Relaxed surfaces of N10Ti5ScAl4 (P3m1)

Miller indices refer to the conventional cell with roughly a = 3.0 Å, c = 25.0 Å. A slab's termination, or an adsorbate's site, needn't be the most stable one. Unless it was free, the lattice is the bulk crystal's, which may come from another functional.

A (01-13) slab (20 Al, 50 N, 5 Sc and 25 Ti atoms), relaxed in r2SCAN with the first 47 atoms held:
100
Lattice="3.047 0 0 -1.5235 26.2357 0 0 0 29.27" pbc="T T F"
Ti 1.523 12.619 11.757
N 1.523 6.323 11.904
Al 0 20.435 12.051
Al 1.523 23.113 12.126
N 0 14.031 12.232
Ti 0 7.733 12.381
N 0 1.584 12.482
Sc 1.523 15.449 12.706
N 1.523 9.158 12.852
Ti 1.523 2.815 13.014
N 0 17.333 13.033
Al 1.523 26.055 13.04
N 1.523 20.064 13.091
Ti 0 10.569 13.328
N 0 4.283 13.472
Al 1.523 18.294 13.651
N 1.523 11.979 13.805
Ti 1.523 5.707 13.944
N 1.523 23.004 14.006
N 0 25.682 14.081
Ti 0 13.415 14.273
N 0 7.119 14.42
Al 1.523 21.232 14.567
Al 0 23.909 14.642
N 1.523 14.827 14.748
Ti 1.523 8.529 14.896
N 1.523 2.38 14.997
Sc 0 16.245 15.222
N 0 9.954 15.368
Ti 0 3.611 15.53
N 1.523 18.129 15.548
Al 1.523 0.616 15.556
N 0 20.86 15.607
Ti 1.523 11.365 15.844
N 1.523 5.08 15.988
Al 0 19.09 16.167
N 0 12.775 16.32
Ti 0 6.504 16.46
N 0 23.8 16.521
N 0 0.242 16.597
Ti 1.523 14.211 16.788
N 1.523 7.915 16.936
Al 0 22.028 17.082
Al 1.523 24.705 17.157
N 0 15.624 17.264
Ti 0 9.326 17.412
N 0 3.176 17.513
N 0 0.266 7.434
Ti 1.523 1.345 8.088
Al 1.523 24.881 8.153
N 0 2.846 8.51
N 0 24.175 8.934
N 1.523 21.438 8.953
Ti 1.523 4.189 9.094
N 0 5.623 9.406
Al 0 22.312 9.453
Al 1.523 19.843 9.668
N 1.523 0.807 9.943
Ti 1.523 6.97 10.028
N 1.523 13.319 9.996
Sc 0 14.581 10.095
N 0 8.414 10.334
Ti 0 2.103 10.547
N 0 19.208 10.502
N 1.523 16.394 10.616
Al 0 25.294 10.552
N 1.523 3.515 10.974
Ti 1.523 9.758 10.966
Al 0 17.366 11.028
N 0 11.144 11.394
N 0 22.226 11.45
Ti 0 4.91 11.459
N 1.523 24.893 11.542
Sc 1.523 17.039 17.843
Ti 1.523 4.483 17.873
N 1.523 10.713 17.86
N 0 18.893 18.083
N 1.523 21.653 18.123
Al 0 1.427 18.18
Ti 0 12.107 18.274
N 0 5.848 18.507
Al 1.523 19.875 18.696
Ti 1.523 7.277 18.818
N 1.523 13.514 18.803
N 1.523 1.021 19.112
N 1.523 24.569 19.12
Ti 0 14.983 19.32
N 0 8.626 19.444
Al 0 25.552 19.464
Ti 1.523 10.075 19.752
Al 1.523 22.783 19.751
N 1.523 16.382 19.867
N 0 11.407 20.353
Ti 1.523 12.816 20.649
Sc 0 17.753 20.572
N 1.523 19.644 20.644
N 0 22.365 20.663
Al 0 20.657 21.033
N 0 14.15 21.351
Ti 1.523 15.426 21.663

A (01-13) slab (20 Al, 50 N, 5 Sc and 25 Ti atoms), relaxed in r2SCAN with the first 55 atoms held:
100
Lattice="3.047 0 0 -1.5235 26.2357 0 0 0 30.2194" pbc="T T F"
Ti 1.523 12.619 11.757
N 1.523 6.323 11.904
Al 0 20.435 12.051
Al 1.523 23.113 12.126
N 0 14.031 12.232
Ti 0 7.733 12.381
N 0 1.584 12.482
Sc 1.523 15.449 12.706
N 1.523 9.158 12.852
Ti 1.523 2.815 13.014
N 0 17.333 13.033
Al 1.523 26.055 13.04
N 1.523 20.064 13.091
Ti 0 10.569 13.328
N 0 4.283 13.472
Al 1.523 18.294 13.651
N 1.523 11.979 13.805
Ti 1.523 5.707 13.944
N 1.523 23.004 14.006
N 0 25.682 14.081
Ti 0 13.415 14.273
N 0 7.119 14.42
Al 1.523 21.232 14.567
Al 0 23.909 14.642
N 1.523 14.827 14.748
Ti 1.523 8.529 14.896
N 1.523 2.38 14.997
Sc 0 16.245 15.222
N 0 9.954 15.368
Ti 0 3.611 15.53
N 1.523 18.129 15.548
Al 1.523 0.616 15.556
N 0 20.86 15.607
Ti 1.523 11.365 15.844
N 1.523 5.08 15.988
Al 0 19.09 16.167
N 0 12.775 16.32
Ti 0 6.504 16.46
N 0 23.8 16.521
N 0 0.242 16.597
Ti 1.523 14.211 16.788
N 1.523 7.915 16.936
Al 0 22.028 17.082
Al 1.523 24.705 17.157
N 0 15.624 17.264
Ti 0 9.326 17.412
N 0 3.176 17.513
Sc 1.523 17.041 17.738
N 1.523 10.75 17.884
Ti 1.523 4.408 18.046
Al 0 1.412 18.071
N 0 18.926 18.064
N 1.523 21.656 18.123
Ti 0 12.162 18.36
N 0 5.876 18.504
N 0 0.257 7.45
Ti 1.523 1.327 8.09
Al 1.523 24.854 8.155
N 0 2.845 8.522
N 0 24.174 8.936
N 1.523 21.436 8.952
Ti 1.523 4.185 9.099
N 0 5.624 9.408
Al 0 22.284 9.46
Al 1.523 19.827 9.675
N 1.523 0.808 9.948
Ti 1.523 6.969 10.028
N 0 8.418 10.343
N 0 19.237 10.513
Ti 0 2.084 10.551
Al 0 25.275 10.551
N 1.523 16.451 10.827
N 1.523 3.513 10.973
Ti 1.523 9.792 10.96
Al 0 17.323 11.003
N 0 11.251 11.232
Ti 0 4.919 11.465
N 0 22.246 11.455
N 1.523 24.906 11.542
Ti 1.523 7.32 18.828
N 1.523 13.564 18.838
Al 1.523 19.93 18.753
N 1.523 1.024 19.029
N 1.523 24.559 19.134
Ti 0 14.999 19.284
Al 0 25.554 19.449
N 0 8.673 19.465
Ti 1.523 10.11 19.769
N 1.523 16.404 19.765
Al 1.523 22.72 19.784
Sc 0 17.9 20.241
N 0 11.494 20.394
N 1.523 19.496 20.638
N 0 22.236 20.64
Ti 1.523 12.961 20.715
N 0 14.29 21.344
Al 0 20.638 21.456
Ti 1.523 15.732 21.642
N 0 17.122 22.31
Sc 1.523 18.533 22.742

A (01-12) slab (16 Al, 40 N, 4 Sc and 20 Ti atoms), relaxed in r2SCAN with the first 32 atoms held:
80
Lattice="3.047 0 0 0 25.5635 0 0 0 25.7006" pbc="T T F"
Ti 0 1.709 10.792
N 1.523 12.947 11.117
N 1.523 21.157 11.183
N 0 8.037 11.254
N 1.523 3.125 11.392
N 0 23.815 11.521
Al 1.523 19.338 11.567
Sc 0 14.312 11.728
Ti 1.523 9.394 11.867
Al 0 21.995 11.905
Ti 0 4.496 12.001
N 1.523 16.155 12.238
N 0 10.75 12.48
N 1.523 5.854 12.614
N 0 18.866 12.565
N 0 1.081 12.722
Al 0 17.05 12.948
Ti 1.523 12.133 13.087
Al 0 24.833 13.104
Ti 0 7.21 13.227
Ti 1.523 2.254 13.373
N 0 13.492 13.699
N 1.523 8.581 13.836
N 0 21.702 13.765
N 0 3.67 13.974
Al 0 19.883 14.148
N 1.523 24.359 14.103
Sc 1.523 14.857 14.31
Ti 0 9.939 14.449
Al 1.523 22.54 14.487
Ti 1.523 5.04 14.583
N 0 16.699 14.82
N 0 0.133 7.53
N 1.523 5.046 7.731
Al 0 24.028 8.113
Ti 0 6.128 8.239
Ti 1.523 1.146 8.277
N 0 20.607 8.601
N 1.523 7.608 8.735
N 0 12.556 8.717
N 0 2.561 8.876
N 1.523 23.294 8.86
Sc 1.523 13.802 9.016
Al 0 18.948 9.135
Al 1.523 21.413 9.199
Ti 1.523 3.933 9.282
Ti 0 8.829 9.438
N 0 15.471 9.745
N 1.523 10.193 9.946
N 1.523 18.256 9.909
N 1.523 0.492 10.097
N 0 5.311 10.054
Ti 0 11.601 10.295
Al 1.523 16.398 10.274
Al 1.523 24.27 10.559
Ti 1.523 6.691 10.695
N 1.523 11.297 15.03
N 1.523 19.425 15.144
N 0 6.411 15.178
N 1.523 1.653 15.336
Al 1.523 17.602 15.523
Ti 0 12.699 15.649
Ti 0 2.884 15.778
Ti 1.523 7.843 15.776
Al 1.523 25.401 15.8
N 1.523 14.043 16.312
N 0 9.079 16.43
N 1.523 22.229 16.423
N 1.523 4.223 16.579
N 0 24.901 16.68
Ti 1.523 10.459 16.829
Ti 0 5.475 16.91
Al 1.523 20.393 16.877
Al 0 23.17 16.862
Sc 0 15.358 17.123
N 1.523 17.198 17.435
N 0 11.735 17.639
N 0 19.897 17.746
Al 0 18.161 17.934
Ti 1.523 12.972 18.031

A (0001) slab (8 Al, 20 N, 2 Sc and 10 Ti atoms), relaxed in r2SCAN with the first 28 atoms held:
40
Lattice="3.047 0 0 0 5.2775 0 0 0 39.9128" pbc="T T F"
N 0 1.759 11.733
N 1.523 4.398 11.733
Al 0 0 12.402
Al 1.523 2.639 12.402
N 0 0 14.26
N 1.523 2.639 14.26
Al 0 1.759 14.932
Al 1.523 4.398 14.932
N 0 1.759 16.791
N 1.523 4.398 16.791
Al 0 0 17.461
Al 1.523 2.639 17.461
N 0 0 19.312
N 1.523 2.639 19.312
Ti 0 1.759 20.325
Ti 1.523 4.398 20.325
N 1.523 0.88 21.586
N 0 3.518 21.586
Ti 0 0 22.802
Ti 1.523 2.639 22.802
N 0 1.759 24.004
N 1.523 4.398 24.004
Ti 1.523 0.88 25.205
Ti 0 3.518 25.205
N 0 0 26.421
N 1.523 2.639 26.421
Ti 0 1.759 27.623
Ti 1.523 4.398 27.623
Sc 1.523 1.159 7.687
N 0 0.057 9.121
N 1.523 2.591 9.196
Al 1.523 4.377 9.791
Al 0 1.792 9.925
N 1.523 0.86 28.835
N 0 3.536 28.814
Ti 1.523 2.581 29.972
Ti 0 0.051 30.129
N 0 1.815 31.109
N 1.523 4.318 31.269
Sc 0 3.406 32.345

A (01-11) slab (16 Al, 40 N, 4 Sc and 20 Ti atoms), relaxed in r2SCAN with the first 34 atoms held:
80
Lattice="3.047 0 0 -1.5235 25.1516 0 0 0 26.5265" pbc="T T F"
Ti 0 1.368 11.221
N 1.523 9.911 11.204
Al 0 18.548 11.177
N 0 15.312 11.519
Ti 1.523 6.313 11.584
N 1.523 23.005 11.592
Al 1.523 21.156 11.787
Ti 0 11.225 11.95
N 1.523 2.715 11.963
N 1.523 17.975 12.122
N 0 7.614 12.331
Al 1.523 16.129 12.317
Ti 0 4.015 12.71
N 1.523 12.514 12.698
N 0 0.545 13.077
Ti 1.523 8.902 13.079
Al 1.523 23.856 13.271
Sc 0 13.808 13.446
N 1.523 5.304 13.459
N 1.523 20.673 13.607
Ti 1.523 1.645 13.845
N 0 10.188 13.828
Al 1.523 18.824 13.802
N 1.523 15.589 14.143
Ti 0 6.59 14.208
N 0 23.282 14.216
Al 0 21.433 14.411
N 0 2.992 14.587
Ti 1.523 11.501 14.574
N 0 18.252 14.746
Al 0 16.406 14.941
N 1.523 7.891 14.955
Ti 1.523 4.292 15.335
N 0 12.79 15.323
N 1.523 11.957 7.708
N 0 0.136 7.81
Sc 0 13.209 8.044
Al 1.523 23.567 8.215
N 1.523 20.11 8.338
N 1.523 4.982 8.489
Ti 1.523 1.061 8.66
Al 1.523 18.407 8.712
N 1.523 14.869 8.932
N 0 22.762 8.88
Al 0 20.855 9.013
Ti 0 5.988 9.091
Ti 1.523 11.051 9.315
N 0 2.405 9.401
N 0 17.634 9.412
Al 0 15.742 9.549
N 1.523 7.419 9.767
Ti 1.523 3.723 9.946
N 0 12.268 10.072
N 1.523 0.225 10.406
Ti 0 8.593 10.518
Al 0 23.552 10.677
N 0 5.009 10.835
Sc 1.523 13.584 10.795
N 0 20.415 10.947
Ti 0 9.17 15.626
N 1.523 0.845 15.737
Al 0 24.141 16.011
N 0 5.584 16.055
Sc 1.523 14.039 16.23
Ti 0 2.02 16.303
N 0 20.92 16.302
N 1.523 10.448 16.421
Al 0 19.047 16.57
Ti 1.523 6.944 16.806
N 0 15.82 16.792
Al 1.523 21.811 16.839
N 1.523 23.551 16.833
N 1.523 3.269 17.23
Ti 0 11.613 17.163
Al 1.523 16.722 17.392
N 1.523 18.467 17.385
N 0 8.065 17.527
Ti 0 4.492 17.688
Ti 1.523 9.514 18.209
N 0 10.538 18.766

A (0001) slab (12 Al, 30 N, 3 Sc and 15 Ti atoms), relaxed in r2SCAN with the first 42 atoms held:
60
Lattice="5.2775 0 0 2.6388 4.5705 0 0 0 39.9128" pbc="T T F"
N 1.759 0 11.733
N 4.398 1.523 11.733
N 1.759 3.047 11.733
Al 0 0 12.402
Al 2.639 1.523 12.402
Al 5.278 3.047 12.402
N 0 0 14.26
N 2.639 1.523 14.26
N 5.278 3.047 14.26
Al 1.759 0 14.932
Al 4.398 1.523 14.932
Al 1.759 3.047 14.932
N 1.759 0 16.791
N 4.398 1.523 16.791
N 1.759 3.047 16.791
Al 0 0 17.461
Al 2.639 1.523 17.461
Al 5.278 3.047 17.461
N 0 0 19.312
N 2.639 1.523 19.312
N 5.278 3.047 19.312
Ti 1.759 0 20.325
Ti 4.398 1.523 20.325
Ti 1.759 3.047 20.325
N 3.518 0 21.586
N 0.88 1.523 21.586
N 3.518 3.047 21.586
Ti 0 0 22.802
Ti 2.639 1.523 22.802
Ti 5.278 3.047 22.802
N 1.759 0 24.004
N 4.398 1.523 24.004
N 1.759 3.047 24.004
Ti 3.518 0 25.205
Ti 0.88 1.523 25.205
Ti 3.518 3.047 25.205
N 0 0 26.421
N 2.639 1.523 26.421
N 5.278 3.047 26.421
Ti 1.759 0 27.623
Ti 4.398 1.523 27.623
Ti 1.759 3.047 27.623
Sc 3.518 0 7.931
N 5.189 0 9.174
N 2.683 1.447 9.174
N 5.322 3.124 9.174
Al 1.666 0 9.869
Al 4.444 1.604 9.869
Al 1.806 2.966 9.869
N 3.518 0 28.791
N 0.88 1.523 28.811
N 3.518 3.047 28.811
Ti 5.201 0 30.018
Ti 2.677 1.458 30.018
Ti 5.316 3.113 30.018
N 1.698 0 31.225
N 4.428 1.576 31.225
N 1.79 2.994 31.225
Sc 0.88 1.523 32.352
Sc 3.518 3.047 32.352
